Relaxed point defects in Ba4Hf3S10 (I4/mmm)

Each is one defect in a periodic cell, named by the atoms that it adds and removes. Nearby atoms may have rearranged, and its site needn't be the most stable one. Unless it was free, the lattice is the bulk crystal's, which may come from another functional.

One S vacancy (Ba16Hf12S39, charge +2), relaxed in r2SCAN+rVV10:
67
Lattice="-9.9245 0 0 -4.9623 9.9245 0 2.4811 -2.4811 -17.7299" pbc="T T T"
S -2.483 0.001 -17.728
S -4.949 2.73 -17.703
S -2.037 4.932 -17.711
S -4.972 7.212 -17.716
S -7.516 -2.119 -15.334
S -7.374 2.158 -15.327
S -2.487 2.479 -15.257
S -7.43 7.428 -15.266
Ba -4.858 -0.007 -15.199
Ba -0.105 0.01 -15.199
Ba -9.904 4.937 -15.164
Ba -4.96 4.962 -15.238
S -7.407 4.93 -12.95
S -2.506 4.991 -12.964
S -9.914 2.493 -12.881
S -9.929 7.421 -12.904
S -2.479 -0.004 -12.801
S -4.953 2.465 -12.766
S -4.965 7.455 -12.782
Hf -7.43 2.458 -12.677
Hf -2.479 2.5 -12.695
Hf -7.44 7.418 -12.701
Hf -12.412 7.464 -12.69
S -7.437 0.002 -12.635
Ba -4.941 -0.06 -10.602
Ba -0.016 0.025 -10.597
Ba -9.927 4.97 -10.613
Ba -4.955 4.973 -10.62
S -2.421 2.534 -10.233
S -7.49 2.599 -10.222
S -12.351 7.342 -10.238
S -7.498 7.384 -10.237
S -5.04 -0.063 -7.501
S 0.082 -0.117 -7.512
S -4.879 5.022 -7.497
S -10.004 5.065 -7.49
Ba -7.419 2.44 -7.139
Ba -2.494 2.558 -7.133
Ba -12.399 7.434 -7.113
Ba -7.443 7.431 -7.115
Hf -0.008 0.022 -5.058
S -9.92 2.479 -5.098
Hf -4.955 -0.023 -5.041
S -2.484 0.022 -5.006
Hf -9.912 4.942 -5.036
S -7.435 4.948 -4.988
Hf -4.961 4.986 -5.035
S -4.957 2.483 -4.937
S -7.447 -0.015 -4.826
S -2.472 4.986 -4.796
S -9.886 7.414 -4.761
S -4.997 7.474 -4.782
Ba -7.33 2.466 -2.55
Ba -12.423 7.471 -2.562
S -4.908 0.007 -2.478
Ba -2.582 2.488 -2.541
S -5.016 4.974 -2.469
Ba -7.44 7.449 -2.481
S -0.104 0.31 -2.41
S -9.806 4.595 -2.396
Hf -4.993 0.051 -0.006
S -7.531 0.422 -0.027
S -2.392 4.545 -0.022
Hf -4.931 4.912 0
Hf -9.937 5.17 -0.004
S -10.368 7.477 -0.026
Hf -4.947 9.722 0

One Ba vacancy (Ba15Hf12S40, charge -2), relaxed in r2SCAN+rVV10:
67
Lattice="-9.9245 0 0 -4.9623 9.9245 0 2.4811 -2.4811 -17.7299" pbc="T T T"
S -2.492 -0.003 -17.631
S -7.431 0.003 -17.479
S 0.004 -2.357 -17.319
S -4.963 2.375 -17.284
Ba -9.936 4.971 -15.675
Ba -4.964 4.974 -15.356
Ba -4.948 -0.166 -15.318
Ba 0.002 0.152 -15.323
S -2.157 2.613 -15.242
S -7.776 2.684 -15.237
S -12.099 7.263 -15.24
S -7.725 7.287 -15.248
S -4.961 2.466 -13.068
S -7.452 0.004 -12.967
S -4.957 7.451 -13.045
S -2.469 0.001 -12.898
Hf -7.45 2.494 -12.747
Hf -2.476 2.486 -12.732
S -7.437 4.967 -12.652
S -2.481 4.958 -12.686
Hf -12.395 7.439 -12.732
Hf -7.439 7.436 -12.739
S -9.917 7.49 -12.567
S -9.923 2.454 -12.499
Ba 0.024 -0.09 -10.611
Ba -4.972 0.063 -10.614
Ba -9.948 4.998 -10.588
Ba -4.941 4.966 -10.601
S -7.245 2.416 -10.233
S -2.668 2.403 -10.225
S -12.556 7.518 -10.235
S -7.277 7.51 -10.23
S -5.122 -0.1 -7.502
S 0.187 -0.074 -7.51
S -4.782 5.029 -7.498
S -10.128 5.064 -7.516
Ba -7.401 2.34 -7.107
Ba -2.51 2.603 -7.105
Ba -7.432 7.459 -7.122
Ba -12.416 7.445 -7.003
S -2.474 0.053 -5.203
S -7.446 4.915 -5.239
S -9.916 2.485 -5.095
Hf -4.954 -0.026 -4.994
Hf 0.007 -0.007 -5.001
S -4.964 2.478 -4.972
Hf -9.925 4.972 -4.995
Hf -4.966 4.979 -4.99
S -9.825 7.435 -4.83
S -5.055 7.449 -4.837
S -7.437 -0.024 -4.714
S -2.48 4.979 -4.696
S -4.567 0.145 -2.479
S -0.373 0.252 -2.473
S -9.523 4.715 -2.472
S -5.374 4.815 -2.475
Ba -7.438 7.447 -2.482
Ba -7.406 2.316 -2.422
Ba -2.514 2.628 -2.417
S -12.407 5.017 -0.277
S -12.402 9.856 -0.267
S -9.718 7.437 -0.128
S -5.165 7.448 -0.117
Hf -0.018 -0.006 -0.038
Hf -9.904 4.969 -0.04
Hf -4.987 4.975 -0.034
Hf -9.903 9.906 -0.044

One Hf vacancy (Ba16Hf11S40, charge -4), loosely relaxed in r2SCAN+rVV10:
67
Lattice="-9.9245 0 0 -4.9623 9.9245 0 2.4811 -2.4811 -17.7299" pbc="T T T"
S -7.405 4.946 -17.725
Ba -5.084 -0.156 -15.491
Ba 0.111 -0.146 -15.477
Ba -10.035 5.091 -15.473
Ba -4.835 5.102 -15.487
S -7.45 2.5 -15.226
S -2.474 2.456 -15.226
S -12.401 7.443 -15.19
S -7.442 7.452 -15.203
S -7.444 0.014 -12.756
S -2.479 -0.006 -12.754
S -9.924 2.487 -12.762
S -4.962 2.484 -12.766
S -7.445 4.972 -12.766
S -2.484 4.951 -12.761
Hf -12.405 7.444 -12.796
Hf -7.443 2.494 -12.729
Hf -2.48 2.472 -12.727
S -9.916 7.447 -12.743
Hf -7.441 7.444 -12.704
S -4.968 7.445 -12.745
Ba -4.975 0.002 -10.64
Ba 0.011 -0.002 -10.625
Ba -9.938 4.971 -10.631
Ba -4.952 4.964 -10.632
S -7.44 2.503 -10.198
S -2.483 2.476 -10.197
S -12.401 7.437 -10.183
S -7.441 7.434 -10.179
S -4.959 0.01 -7.556
S -0.005 0.008 -7.553
S -4.964 4.936 -7.54
S -9.925 4.962 -7.539
Ba -7.452 2.48 -7.106
Ba -2.47 2.472 -7.107
Ba -12.418 7.448 -7.113
Ba -7.43 7.447 -7.097
S -7.437 0 -4.994
Hf -4.964 -0.002 -5.03
S -2.488 0.001 -4.991
S -9.921 2.492 -4.969
S -4.961 2.472 -4.968
Hf -4.963 4.948 -5.009
Hf -9.927 4.971 -5.01
S -7.445 4.963 -4.976
S -2.482 4.961 -4.972
S -9.925 7.45 -4.986
S -4.962 7.428 -4.984
Hf 0 -0.003 -4.94
S -4.963 -0.012 -2.533
S 0.001 -0.009 -2.546
S -4.964 4.94 -2.512
S -9.928 4.992 -2.511
Ba -2.368 2.334 -2.262
Ba -12.514 7.576 -2.263
Ba -7.561 2.327 -2.248
Ba -7.319 7.582 -2.247
S -2.503 0.015 -0.004
S -9.929 2.482 -0.007
S -4.994 2.488 -0.008
Hf -9.924 4.878 -0.004
S -7.443 4.955 -0.001
Hf -4.96 5.036 -0.005
S -2.48 4.958 -0.006
S -4.955 7.433 -0.003
S -12.38 9.895 -0.003
Hf -9.923 9.919 -0.002

One Hf vacancy (Ba16Hf11S40, charge -3, atomic moments summing to 0.7 μB), loosely relaxed in r2SCAN+rVV10:
67
Lattice="-9.9245 0 0 -4.9623 9.9245 0 2.4811 -2.4811 -17.7299" pbc="T T T"
S -4.961 2.475 -17.727
S -7.419 4.951 -17.719
S -2.495 4.975 -17.726
Ba -5.076 -0.126 -15.436
Ba 0.122 -0.099 -15.426
Ba -10.047 5.051 -15.423
Ba -4.845 5.077 -15.428
S -7.452 2.49 -15.234
S -2.473 2.453 -15.234
S -12.405 7.447 -15.204
S -7.446 7.457 -15.224
S -7.446 0.013 -12.761
S -2.478 -0.008 -12.764
S -9.924 2.486 -12.779
S -4.962 2.482 -12.788
S -2.483 4.949 -12.773
S -7.444 4.971 -12.785
Hf -12.406 7.444 -12.791
S -9.915 7.447 -12.769
S -4.972 7.444 -12.768
Hf -7.443 2.494 -12.723
Hf -2.48 2.469 -12.721
Hf -7.442 7.444 -12.693
Ba -4.978 0.002 -10.641
Ba 0.014 -0.002 -10.62
Ba -9.942 4.969 -10.63
Ba -4.948 4.96 -10.632
S -7.439 2.505 -10.204
S -2.486 2.475 -10.203
S -12.403 7.435 -10.195
S -7.445 7.431 -10.187
S -4.954 0.011 -7.549
S -0.004 0.009 -7.541
S -4.962 4.933 -7.533
S -9.925 4.962 -7.533
Ba -7.458 2.483 -7.106
Ba -2.464 2.475 -7.107
Ba -12.421 7.444 -7.117
Ba -7.427 7.446 -7.096
S -7.433 0 -4.972
Hf -4.964 -0.002 -5.043
S -2.489 -0.001 -4.964
S -9.921 2.493 -4.957
Hf -4.963 4.948 -5.016
Hf -9.926 4.972 -5.016
S -7.444 4.964 -4.959
S -4.961 7.429 -4.978
S -9.927 7.45 -4.975
Hf 0.001 -0.003 -4.946
S -4.962 2.471 -4.949
S -2.481 4.96 -4.949
S -4.96 -0.018 -2.512
S 0.005 -0.012 -2.533
S -9.921 4.994 -2.503
S -4.969 4.951 -2.504
Ba -7.553 2.355 -2.306
Ba -2.353 2.376 -2.314
Ba -12.525 7.53 -2.312
Ba -7.324 7.554 -2.304
S -2.494 0.043 -0.002
S -9.909 2.46 -0.012
S -4.979 2.484 -0.016
Hf -9.923 4.869 -0.004
Hf -4.962 5.047 -0.004
S -2.48 4.959 -0.01
S -12.39 9.869 -0.004
Hf -9.924 9.919 -0.003

One interstitial S atom (Ba16Hf12S41, charge -2), loosely relaxed in r2SCAN+rVV10:
69
Lattice="-9.9245 0 0 -4.9623 9.9245 0 2.4811 -2.4811 -17.7299" pbc="T T T"
S 0.044 -2.422 -17.685
S -2.514 0.01 -17.678
S -9.913 2.449 -17.36
Hf -7.419 2.495 -17.365
Ba -4.697 -0.185 -15.305
Ba -0.239 -0.108 -15.299
S -7.396 1.07 -15.271
S -2.785 2.522 -15.302
S -7.272 3.895 -15.265
Ba -10.081 5.069 -15.331
Ba -4.619 5.203 -15.329
S -7.432 7.334 -15.254
S -12.303 7.56 -15.265
S -9.938 2.488 -13.116
Hf -7.428 2.486 -13.136
S -2.464 0.013 -12.896
S -2.432 4.983 -12.874
S -4.971 2.501 -12.752
Hf -2.49 2.506 -12.812
S -4.933 7.444 -12.809
S -9.896 7.475 -12.76
Hf -7.425 7.388 -12.623
Hf -12.375 7.516 -12.618
S -7.483 5 -12.464
S -7.408 -0.023 -12.447
Ba -4.884 0.084 -10.622
Ba -0.009 0.135 -10.648
Ba -9.941 4.858 -10.584
Ba -4.953 4.926 -10.629
S -7.572 2.492 -10.315
S -2.403 2.498 -10.269
S -12.398 7.183 -10.167
S -7.391 7.724 -10.17
S -5.261 5.015 -7.555
S -5.033 -0.051 -7.544
S 0.126 0.082 -7.526
S -9.732 4.938 -7.445
Ba -7.477 2.535 -7.211
Ba -2.335 2.454 -7.153
Ba -7.492 7.378 -7.106
Ba -12.341 7.546 -7.126
S -2.485 4.982 -5.276
S -2.449 0.007 -5.076
S -4.936 2.511 -5.143
Hf -4.959 4.973 -5.096
Hf -4.94 0.037 -5.049
Hf 0.033 0.011 -5.027
S -4.912 7.445 -5.01
S -9.909 7.485 -4.887
S -7.411 0.031 -4.812
S -9.899 2.484 -4.82
Hf -9.936 4.978 -4.843
S -7.43 5.01 -4.601
S -0.122 -0.184 -2.529
S -4.778 0.255 -2.535
S -4.62 4.872 -2.521
S -10.333 5.027 -2.452
Ba -12.465 7.458 -2.45
Ba -7.256 2.51 -2.43
Ba -2.37 2.466 -2.409
Ba -7.475 7.527 -2.424
S -9.775 2.501 -0.446
S -9.969 7.478 -0.401
S -7.454 5.056 -0.303
S -7.399 0.008 -0.136
Hf -9.87 0.12 -0.028
Hf -4.949 4.978 -0.047
S -4.882 7.469 -0.042
Hf -9.888 9.851 -0.018

One interstitial S atom (Ba16Hf12S41, charge -1, atomic moments summing to 0.7 μB), relaxed in r2SCAN+rVV10:
69
Lattice="-9.9245 0 0 -4.9623 9.9245 0 2.4811 -2.4811 -17.7299" pbc="T T T"
S 0.041 -2.441 -17.678
S -2.502 0 -17.649
Hf -7.427 2.499 -17.539
S -9.914 2.44 -17.329
Ba -4.681 -0.221 -15.308
Ba -0.185 -0.121 -15.304
S -7.328 1.262 -15.269
S -2.814 2.513 -15.298
S -7.283 3.717 -15.266
Ba -10.069 5.095 -15.342
Ba -4.634 5.196 -15.331
S -7.427 7.249 -15.253
S -12.328 7.646 -15.264
S -9.93 2.482 -13.134
S -2.453 0.004 -12.924
Hf -7.433 2.491 -12.947
S -2.42 4.99 -12.91
Hf -2.484 2.503 -12.821
S -4.931 7.441 -12.806
S -9.894 7.475 -12.777
S -4.968 2.511 -12.725
Hf -7.42 7.395 -12.621
Hf -12.374 7.507 -12.616
S -7.415 -0.016 -12.452
S -7.469 4.999 -12.463
Ba -4.866 0.067 -10.617
Ba -0.029 0.116 -10.633
Ba -9.953 4.876 -10.577
Ba -4.92 4.94 -10.612
S -7.61 2.492 -10.304
S -2.388 2.496 -10.284
S -12.388 7.179 -10.173
S -7.399 7.716 -10.177
S -5.259 5.013 -7.55
S -5.045 -0.034 -7.547
S 0.126 0.072 -7.524
S -9.729 4.934 -7.445
Ba -7.474 2.532 -7.186
Ba -2.354 2.462 -7.158
Ba -7.482 7.385 -7.105
Ba -12.355 7.551 -7.125
S -2.486 4.987 -5.263
Hf -4.942 0.035 -5.062
S -2.454 0.014 -5.074
S -4.933 2.513 -5.117
Hf -4.958 4.975 -5.096
Hf 0.03 0.012 -5.035
S -4.922 7.445 -4.992
Hf -9.933 4.979 -4.881
S -9.906 7.485 -4.898
S -7.416 0.035 -4.807
S -9.904 2.486 -4.826
S -7.432 5.003 -4.599
S -0.129 -0.177 -2.526
S -4.788 0.239 -2.533
S -4.62 4.875 -2.507
S -10.351 5.03 -2.461
Ba -12.477 7.476 -2.466
Ba -7.253 2.503 -2.436
Ba -2.388 2.453 -2.445
Ba -7.476 7.533 -2.448
S -9.801 2.508 -0.445
S -9.983 7.473 -0.395
S -7.446 5.068 -0.309
S -7.403 0.022 -0.11
Hf -9.877 0.115 -0.045
Hf -4.939 4.977 -0.042
S -4.866 7.477 -0.002
Hf -9.886 9.858 -0.034

One interstitial Ba atom (Ba17Hf12S40, charge +2), relaxed in r2SCAN+rVV10:
69
Lattice="-9.9245 0 0 -4.9623 9.9245 0 2.4811 -2.4811 -17.7299" pbc="T T T"
S -4.956 -2.445 -17.657
S -7.471 -0.005 -17.715
Hf -2.484 2.453 -17.689
Hf -7.451 2.489 -17.642
S -2.436 0.002 -17.506
S -9.929 2.476 -17.261
Ba -4.941 -0.04 -15.37
Ba -9.947 5.011 -15.351
Ba -5.01 5.056 -15.426
Ba 0.032 -0.078 -15.32
S -12.48 7.342 -15.288
S -7.367 7.345 -15.312
S -7.013 2.508 -15.186
S -2.951 2.614 -15.193
S -9.929 2.478 -13.048
S -9.929 7.275 -12.967
S -7.331 0.004 -12.851
S -2.601 0.011 -12.938
S -4.958 7.636 -12.877
S -7.332 4.954 -12.812
Hf -12.41 7.435 -12.786
Hf -7.441 7.44 -12.845
Hf -7.412 2.488 -12.66
Hf -2.527 2.488 -12.711
S -2.577 4.966 -12.729
S -4.966 2.485 -12.063
Ba -4.94 -0.501 -10.762
Ba -0.003 0.052 -10.65
Ba -4.989 5.484 -10.698
Ba -9.925 4.924 -10.629
S -12.394 7.467 -10.264
S -7.459 7.471 -10.3
S -2.131 2.448 -10.154
S -7.803 2.472 -10.136
Ba -4.96 2.463 -8.902
S -4.912 -0.34 -7.612
S -5.129 5.242 -7.568
S -0.003 -0.01 -7.469
S -9.829 5.014 -7.408
Ba -7.46 7.422 -7.091
Ba -12.413 7.45 -7.135
Ba -2.008 2.481 -6.992
Ba -7.85 2.567 -6.941
S -4.933 2.481 -5.61
Hf -4.956 0.037 -5.106
S -2.489 5.005 -5.119
Hf 0.012 -0.078 -4.973
S -7.423 -0.023 -5.016
Hf -4.951 4.911 -5.002
S -2.477 0.069 -4.854
Hf -9.938 5.038 -4.857
S -5.029 7.401 -4.811
S -9.83 7.488 -4.754
S -9.916 2.481 -4.704
S -7.436 4.88 -4.638
S -5.065 0.365 -2.57
S 0.131 -0.012 -2.485
S -4.66 4.671 -2.498
S -10.314 4.955 -2.404
Ba -12.444 7.424 -2.435
Ba -7.417 7.473 -2.419
Ba -2.394 2.396 -2.349
Ba -7.504 2.475 -2.332
S -7.45 4.983 -0.326
S -4.895 7.405 -0.151
Hf -4.975 0.021 -0.111
S -9.953 7.467 -0.137
S -7.439 9.869 -0.145
Hf -4.952 9.901 -0.027

One interstitial Hf atom (Ba16Hf13S40, charge +4), relaxed in r2SCAN+rVV10:
69
Lattice="-9.9245 0 0 -4.9623 9.9245 0 2.4811 -2.4811 -17.7299" pbc="T T T"
Hf -2.493 2.485 -17.622
S -2.421 4.959 -17.583
S -7.489 4.973 -17.522
S -9.926 2.453 -17.311
Ba -4.958 -0.132 -15.464
Ba 0.027 -0.049 -15.367
Ba -9.932 5.031 -15.357
Ba -4.96 5.025 -15.444
S -12.403 7.63 -15.336
S -7.446 7.64 -15.293
S -7.056 2.314 -15.197
S -2.903 2.355 -15.154
S -7.286 4.955 -12.993
S -2.613 4.954 -12.981
S -9.914 7.236 -12.965
Hf -12.39 7.448 -12.864
S -4.95 7.652 -12.947
S -9.93 2.502 -12.764
Hf -7.392 2.485 -12.775
Hf -7.431 7.449 -12.815
S -7.353 0.011 -12.694
S -2.568 0.017 -12.68
Hf -2.53 2.48 -12.717
S -4.978 2.439 -11.976
Ba -4.934 5.483 -10.843
Ba -4.962 -0.59 -10.732
Ba 0.037 0.021 -10.639
Ba -9.914 4.941 -10.612
S -12.371 7.352 -10.304
S -7.453 7.351 -10.29
S -7.439 2.618 -10.062
S -2.561 2.691 -10.055
Hf -5.019 2.557 -9.33
S -5.009 0.673 -7.838
S -5.054 4.43 -7.8
S 0.07 0.107 -7.537
S -9.805 4.842 -7.476
Ba -7.419 7.246 -7.163
Ba -12.444 7.454 -7.18
Ba -2.229 2.48 -6.963
Ba -7.682 2.505 -6.874
S -9.925 7.501 -5.31
S -2.51 5.005 -5.159
S -4.985 7.359 -5.214
S -2.507 -0.087 -5.14
Hf -0.02 -0.047 -5.066
S -7.429 -0.064 -4.971
Hf -9.949 5.004 -4.984
Hf -4.952 0.014 -4.904
S -4.958 2.472 -4.773
Hf -4.93 4.93 -4.777
S -7.435 4.97 -4.724
S -9.958 2.473 -4.639
S -0.061 -0.265 -2.566
S -4.874 -0.225 -2.526
S -10.226 5.256 -2.486
Ba -7.443 2.442 -2.409
Ba -2.476 2.514 -2.393
S -4.659 5.131 -2.422
Ba -7.438 7.433 -2.433
Ba -12.431 7.558 -2.418
S -9.94 2.498 -0.272
S -7.444 4.988 -0.277
S -4.949 2.493 -0.177
S -7.439 0.034 -0.119
Hf -0.011 0.002 -0.1
Hf -9.935 4.977 -0.008
Hf -9.914 9.921 -0.014
S -7.443 9.905 -0.044

S in place of one Ba atom (Ba15Hf12S41, charge +2), relaxed in r2SCAN+rVV10:
68
Lattice="-9.9245 0 0 -4.9623 9.9245 0 2.4811 -2.4811 -17.7299" pbc="T T T"
S -4.934 2.168 -17.665
S -7.115 4.923 -17.706
S -7.741 0.037 -17.603
S -4.871 7.192 -17.607
Hf -2.546 2.265 -17.521
S -7.944 2.519 -15.355
S -12.303 7.189 -15.295
S -7.515 7.48 -15.258
Ba -5.017 -0.199 -15.229
Ba 0.003 -0.165 -15.162
S -2.267 2.6 -15.225
Ba -5.042 5.017 -15.176
Ba -9.857 5.116 -15.109
S -5.013 2.435 -13.152
S -7.465 -0.043 -12.97
S -4.969 7.402 -12.872
S -2.492 -0.002 -12.807
Hf -7.501 2.445 -12.753
S -7.463 4.941 -12.836
S -2.487 4.932 -12.734
Hf -12.418 7.398 -12.677
S -9.935 7.448 -12.728
Hf -7.457 7.44 -12.677
S -9.983 2.452 -12.585
Hf -2.541 2.46 -12.595
Ba -5.033 4.93 -10.661
Ba 0.022 -0.092 -10.612
Ba -5.022 0.019 -10.619
Ba -9.901 4.987 -10.597
S -7.32 2.406 -10.297
S -2.782 2.481 -10.184
S -7.407 7.43 -10.225
S -12.448 7.477 -10.215
S -5.135 4.992 -7.567
S 0.027 -0.049 -7.531
S -5.006 0.136 -7.502
S -9.685 4.96 -7.535
Ba -2.495 2.43 -7.104
Ba -7.442 2.492 -7.12
Ba -7.437 7.467 -7.11
Ba -12.413 7.553 -7.069
Hf -4.964 5.019 -5.187
S -2.47 4.979 -5.173
Hf 0.015 -0.003 -5.052
Hf -9.931 4.996 -5.09
Hf -4.995 0.028 -5.033
S -2.484 0.022 -4.989
S -9.937 2.497 -5.009
S -9.898 7.473 -5.01
S -7.444 0.066 -4.905
S -5.002 7.444 -4.8
S -4.934 2.57 -4.744
S -7.407 4.947 -4.639
Ba -2.354 2.343 -2.595
Ba -7.677 7.566 -2.631
S -4.868 0.052 -2.475
S -0.054 0.156 -2.497
Ba -7.558 2.32 -2.545
S -10.041 4.873 -2.477
S -4.419 4.929 -2.439
S -3.449 6.603 -1.707
S -5.068 7.365 -0.598
Hf -9.893 4.984 -0.082
Hf -9.909 9.838 -0.053
Hf -9.914 0.113 -0.047
S -7.41 0.113 -0.036
S -4.478 2.454 -0.025
S -12.466 5.684 -0.011

S in place of one Ba atom (Ba15Hf12S41, charge -2), relaxed in r2SCAN+rVV10:
68
Lattice="-9.9245 0 0 -4.9623 9.9245 0 2.4811 -2.4811 -17.7299" pbc="T T T"
Hf -7.435 2.536 -17.705
S -7.374 5.01 -17.534
S -2.584 4.994 -17.542
S -4.966 7.422 -17.376
S -9.807 2.564 -16.904
Ba -4.963 0.047 -15.492
Ba -0.008 -0.058 -15.293
Ba -4.911 4.866 -15.322
Ba -9.892 5.2 -15.31
S -7.702 7.698 -15.253
S -2.713 2.341 -15.236
S -7.027 2.4 -15.195
S -12.114 7.581 -15.238
S -9.872 2.508 -13.031
S -4.931 7.447 -13.03
S -7.426 5.01 -12.944
S -2.426 4.994 -12.87
Hf -2.434 2.504 -12.77
S -7.389 0.027 -12.738
S -2.448 0.025 -12.677
Hf -7.396 2.514 -12.747
Hf -12.368 7.481 -12.727
Hf -7.423 7.489 -12.723
S -4.909 2.55 -12.525
S -9.893 7.448 -12.529
Ba -4.931 5.07 -10.695
Ba -4.943 0.067 -10.596
Ba 0.055 0.051 -10.624
Ba -9.885 4.884 -10.623
S -2.261 2.532 -10.232
S -7.564 2.562 -10.235
S -12.555 7.436 -10.22
S -7.231 7.426 -10.228
S -5.092 4.8 -7.656
S -5.1 0.076 -7.52
S 0.168 0.109 -7.53
S -9.855 4.973 -7.522
Ba -2.419 2.483 -7.155
Ba -7.479 2.469 -7.095
Ba -7.485 7.401 -7.138
Ba -12.335 7.542 -7.088
S -2.471 0.015 -5.181
Hf -4.965 4.968 -5.243
S -4.974 7.44 -5.181
S -2.501 4.948 -5.133
Hf -4.969 0.009 -4.986
Hf 0.019 -0.036 -5.023
Hf -9.96 4.997 -4.985
S -9.862 7.464 -5.01
S -9.93 2.491 -4.877
S -7.444 4.942 -4.895
S -4.918 2.508 -4.847
S -7.436 0.048 -4.741
S -5.264 5.228 -2.657
S -0.328 -0.097 -2.498
S -4.63 -0.029 -2.493
Ba -2.414 2.422 -2.539
S -10.014 5.022 -2.468
Ba -7.502 2.531 -2.427
Ba -7.571 7.454 -2.319
S -3.335 5.51 -1.969
S -4.785 2.549 -0.262
S -7.44 0.131 -0.244
S -10.073 2.506 -0.088
S -7.406 4.88 -0.13
Hf -4.965 0.044 -0.05
Hf -0.01 -0.005 -0.047
Hf -4.765 5.025 -0.049

S in place of one Hf atom (Ba16Hf11S41, charge +2), loosely relaxed in r2SCAN+rVV10:
68
Lattice="-9.9245 0 0 -4.9623 9.9245 0 2.4811 -2.4811 -17.7299" pbc="T T T"
S -2.858 -0.075 -17.657
Hf -2.461 2.527 -17.718
Hf -7.465 2.613 -17.722
S -2.274 4.884 -17.698
S 0.015 2.134 -17.547
S -7.952 -0.13 -17.29
S -7.295 -2.083 -17.109
Ba -4.907 4.96 -15.403
S -7.665 7.331 -15.29
S -11.295 7.535 -15.349
Ba -0.425 -0.028 -15.225
Ba -4.909 0.372 -15.175
S -2.58 2.5 -15.21
S -7.224 2.671 -15.246
Ba -9.878 4.665 -15.245
S -4.911 7.418 -13.161
S -7.455 -0.011 -12.978
S -9.922 2.411 -12.894
S -2.47 5.011 -12.878
S -2.549 -0.007 -12.757
Hf -7.432 2.469 -12.679
Hf -2.481 2.519 -12.656
S -7.466 4.941 -12.732
Hf -7.441 7.414 -12.731
S -4.955 2.497 -12.645
S -9.932 7.407 -12.646
Hf -12.393 7.485 -12.612
Ba -0.024 0.002 -10.668
Ba -4.945 0.006 -10.573
Ba -9.887 4.89 -10.606
Ba -4.953 5.021 -10.642
S -7.252 7.434 -10.262
S -7.508 2.351 -10.208
S -2.379 2.567 -10.202
S -12.558 7.534 -10.217
S -0.232 -0.025 -7.557
S -4.946 4.953 -7.534
S -9.82 5.064 -7.504
S -4.69 -0.122 -7.442
Ba -2.441 2.442 -7.098
Ba -7.365 2.578 -7.133
Ba -12.288 7.372 -7.107
Ba -7.388 7.428 -7.108
S -7.39 -0.011 -5.209
Hf 0.099 0.018 -5.184
Hf -4.883 4.957 -5.076
Hf -4.881 -0.028 -4.967
S -9.814 2.477 -5.012
S -4.908 2.462 -4.981
S -2.415 4.924 -4.99
Hf -9.864 4.959 -5.028
S -7.375 5.033 -4.863
S -4.874 7.451 -4.931
S -9.861 7.422 -4.713
S -2.371 0 -4.509
Ba -7.311 2.76 -2.598
S -5.464 0.086 -2.471
S -4.809 4.871 -2.487
Ba -12.455 7.266 -2.548
S -9.782 0.06 -2.391
S -10.017 4.711 -2.428
Ba -7.213 7.386 -2.404
Ba -2.519 2.436 -2.327
S -8.29 0.212 -0.964
S -7.626 9.703 -0.171
S -7.491 5.039 -0.12
S -10.444 7.451 -0.116
Hf -9.907 9.895 -0.041

S in place of one Hf atom (Ba16Hf11S41, charge +4), relaxed in r2SCAN+rVV10:
68
Lattice="-9.9245 0 0 -4.9623 9.9245 0 2.4811 -2.4811 -17.7299" pbc="T T T"
S -7.763 -0.058 -17.673
S -4.981 2.37 -17.671
Hf -2.54 2.369 -17.687
S -2.342 -0.012 -17.627
S -3.231 6.795 -17.092
S -5.682 7.553 -16.308
Ba -5.146 -0.086 -15.477
S -12.054 6.878 -15.444
S -7.428 2.503 -15.255
S -2.388 2.785 -15.267
Ba -9.663 4.777 -15.263
S -7.463 7.344 -15.295
Ba 0.008 0.448 -15.209
Ba -5.044 4.624 -15.158
S -9.887 7.411 -13.137
S -7.45 -0.061 -13.006
S -2.427 -0.001 -12.934
S -4.92 2.373 -12.867
S -4.921 7.403 -12.918
S -7.375 4.949 -12.751
Hf -7.389 2.441 -12.677
S -9.882 2.534 -12.741
Hf -2.453 2.482 -12.669
S -2.474 4.977 -12.689
Hf -12.387 7.435 -12.585
Hf -7.396 7.464 -12.608
Ba 0.043 0.026 -10.694
Ba -4.891 0.021 -10.622
Ba -4.938 4.886 -10.615
Ba -9.882 4.967 -10.628
S -7.337 2.35 -10.231
S -2.477 2.433 -10.216
S -7.493 7.513 -10.22
S -12.246 7.554 -10.22
S 0.166 -0.116 -7.62
S -9.916 5.075 -7.552
S -4.897 5 -7.519
S -4.714 0.064 -7.39
Ba -7.291 2.545 -7.134
Ba -2.455 2.593 -7.118
Ba -12.33 7.396 -7.102
Ba -7.376 7.431 -7.099
Hf 0.216 0.015 -5.239
S -9.789 2.481 -5.112
Hf -9.885 4.954 -5.102
Hf -4.941 0.034 -4.96
S -7.408 5.013 -4.981
Hf -4.926 5.017 -5.047
S -2.318 0.07 -4.852
S -2.438 4.952 -4.883
S -9.921 7.481 -4.89
S -4.84 7.486 -4.889
S -4.949 2.535 -4.823
S -7.375 0.046 -4.571
S -1.217 0.069 -3.075
Ba -7.639 7.181 -2.552
S -4.492 0.076 -2.475
S -9.887 4.844 -2.52
Ba -12.299 7.361 -2.497
Ba -7.469 2.599 -2.443
Ba -2.586 2.823 -2.383
S -5.022 5.12 -2.425
S -7.535 0.033 -0.375
S -5.253 7.656 -0.426
Hf -10.175 9.833 -0.225
S -9.743 7.433 -0.085
Hf -10.011 4.805 -0.039
S -12.458 5.27 -0.047
